Relaxed structures: P-3m1 Tm2O2S(0001) on Fm-3m Ar(111)

1 cell of Tm2O2S(0001) on 1 of Ar(111), with [1-210] along [10-1]; the film is strained by −1.2% and −1.2% in the plane and +1.0% along its normal. The learned potential PET-MAD placed the film on the substrate, for up to three pairs of terminations. DFT then relaxed up to 6 Å on each side of the interface, with the rest of the substrate held and the rest of the film rigid, and the same atoms of each slab alone.

The interface (7 Ar, 6 O, 3 S and 6 Tm atoms), relaxed in r2SCAN+rVV10:
22
Lattice="3.6603 0 0 -1.8302 3.1699 0 0 0 53.76" pbc="T T F"
Ar 1.796 3.157 6.796
Ar 1.788 1.038 9.885
Ar 0 2.113 13.025
Ar 0 0 16.013
Ar 1.83 1.057 19.002
Ar 0.469 2.02 22.25
Ar -1.243 3 25.436
O 0.649 1.895 28.56
Tm 2.48 0.838 29.165
S -1.18 2.951 31.016
Tm 0.65 1.895 32.868
O 2.48 0.838 33.447
O 0.65 1.895 35.119
Tm 2.48 0.838 35.701
S -1.18 2.951 37.551
Tm 0.65 1.895 39.402
O 2.48 0.838 39.984
O 0.65 1.895 41.658
Tm 2.479 0.836 42.295
S -1.182 2.951 44.194
Tm 0.649 1.894 46.104
O 2.479 0.838 46.747

The slab of Fm-3m Ar(111) alone (7 Ar atoms), relaxed in r2SCAN+rVV10:
7
Lattice="3.6603 0 0 -1.8302 3.1699 0 0 0 32" pbc="T T F"
Ar 1.796 3.157 6.723
Ar 1.788 1.038 9.811
Ar 0 2.113 12.951
Ar 0 0 15.94
Ar 1.83 1.057 18.928
Ar 0.586 1.998 22.19
Ar -1.231 3.049 25.277

The strained slab of P-3m1 Tm2O2S(0001) alone (6 O, 3 S and 6 Tm atoms), relaxed in r2SCAN+rVV10:
15
Lattice="3.6603 0 0 -1.8302 3.1699 0 0 0 32" pbc="T T F"
O 0.65 1.892 7.023
Tm 2.48 0.835 7.63
S -1.181 2.948 9.48
Tm 0.65 1.892 11.335
O 2.48 0.835 11.914
O 0.649 1.892 13.595
Tm 2.48 0.835 14.176
S -1.181 2.949 16.027
Tm 0.65 1.892 17.878
O 2.48 0.835 18.46
O 0.649 1.892 20.134
Tm 2.479 0.834 20.77
S -1.182 2.948 22.669
Tm 0.648 1.891 24.58
O 2.479 0.835 25.222
